Relaxed surfaces of SrCa3C12Zr16N8 (R-3m)

Miller indices refer to the conventional cell with roughly a = 3.3 Å, c = 166.3 Å. A slab's termination, or an adsorbate's site, needn't be the most stable one. Unless it was free, the lattice is the bulk crystal's, which may come from another functional.

A (0001) slab (24 C, 6 Ca, 16 N, 2 Sr and 32 Zr atoms), relaxed in r2SCAN:
80
Lattice="3.3266 0 0 0 5.7618 0 0 0 70.8783" pbc="T T F"
Sr 0 0.091 7.944
N 1.663 4.882 9.451
N 0 1.836 9.632
Zr 0 3.764 10.582
Zr 1.663 0.96 10.71
C 1.663 2.897 12.034
C 0 5.736 12.115
Zr 0 1.909 13.426
Zr 1.663 4.789 13.389
C 1.663 0.964 14.781
C 0 3.824 14.796
Zr 1.663 2.878 16.143
Zr 0 5.753 16.15
C 0 1.91 17.516
C 1.663 4.8 17.504
Zr 1.663 0.958 18.888
Zr 0 3.836 18.896
N 1.663 2.879 20.077
N 0 5.752 20.083
Ca 0 1.915 21.671
Ca 1.663 4.799 21.67
N 1.663 0.959 23.255
N 0 3.839 23.257
Zr 1.663 2.878 24.447
Zr 0 5.758 24.448
C 0 1.919 25.828
C 1.663 4.8 25.826
Zr 1.663 0.958 27.189
Zr 0 3.839 27.19
C 1.663 2.879 28.554
C 0 5.76 28.554
Zr 0 1.92 29.919
Zr 1.663 4.801 29.919
C 1.663 0.959 31.28
C 0 3.839 31.281
Zr 0 0 32.661
Zr 1.663 2.881 32.661
N 0 1.919 33.852
N 1.663 4.8 33.851
Ca 1.663 0.96 35.439
Ca 0 3.841 35.439
N 0 0.002 37.027
N 1.663 2.882 37.027
Zr 0 1.921 38.217
Zr 1.663 4.801 38.217
C 1.663 0.962 39.598
C 0 3.843 39.597
Zr 0 0.001 40.959
Zr 1.663 2.882 40.96
C 0 1.923 42.324
C 1.663 4.803 42.325
Zr 1.663 0.963 43.689
Zr 0 3.844 43.688
C 0 0.002 45.051
C 1.663 2.882 45.052
Zr 0 1.925 46.43
Zr 1.663 4.805 46.431
N 1.663 0.961 47.624
N 0 3.844 47.622
Ca 0 0.005 49.207
Ca 1.663 2.884 49.208
N 0 1.93 50.795
N 1.663 4.803 50.801
Zr 1.663 0.963 51.99
Zr 0 3.846 51.982
C 0 0.011 53.363
C 1.663 2.882 53.374
Zr 0 1.93 54.729
Zr 1.663 4.805 54.735
C 1.663 0.956 56.097
C 0 3.858 56.082
Zr 0 0.012 57.453
Zr 1.663 2.894 57.49
C 0 1.947 58.763
C 1.663 4.786 58.844
Zr 1.663 0.96 60.168
Zr 0 3.919 60.297
N 0 0.085 61.246
N 1.663 2.8 61.427
Sr 0 1.83 62.934

A (0001) slab (12 C, 3 Ca, 8 N, 1 Sr and 16 Zr atoms), relaxed in r2SCAN with the first 33 atoms held:
40
Lattice="3.3266 0 0 -1.6633 2.8809 0 0 0 69.1018" pbc="T T F"
C 0 1.921 12.996
Zr 1.663 0.96 14.36
C 0 0 15.724
Zr 0 1.921 17.105
N 1.663 0.96 18.296
Ca 0 0 19.885
N 0 1.921 21.473
Zr 1.663 0.96 22.664
C 0 0 24.045
Zr 0 1.921 25.408
C 1.663 0.96 26.773
Zr 0 0 28.139
C 0 1.921 29.502
Zr 1.663 0.96 30.883
N 0 0 32.074
Ca 0 1.921 33.663
N 1.663 0.96 35.251
Zr 0 0 36.443
C 0 1.921 37.823
Zr 1.663 0.96 39.187
C 0 0 40.552
Zr 0 1.921 41.917
C 1.663 0.96 43.28
Zr 0 0 44.661
N 0 1.921 45.853
Ca 1.663 0.96 47.441
N 0 0 49.029
Zr 0 1.921 50.22
C 1.663 0.96 51.601
Zr 0 0 52.965
C 0 1.921 54.329
Zr 1.663 0.96 55.696
C 0 0 57.056
N 0 0 7.965
Zr 0 1.921 8.721
C 1.663 0.96 10.37
Zr 0 0 11.569
Zr 0 1.921 58.375
N 1.663 0.96 59.686
Sr 0 0 61.241
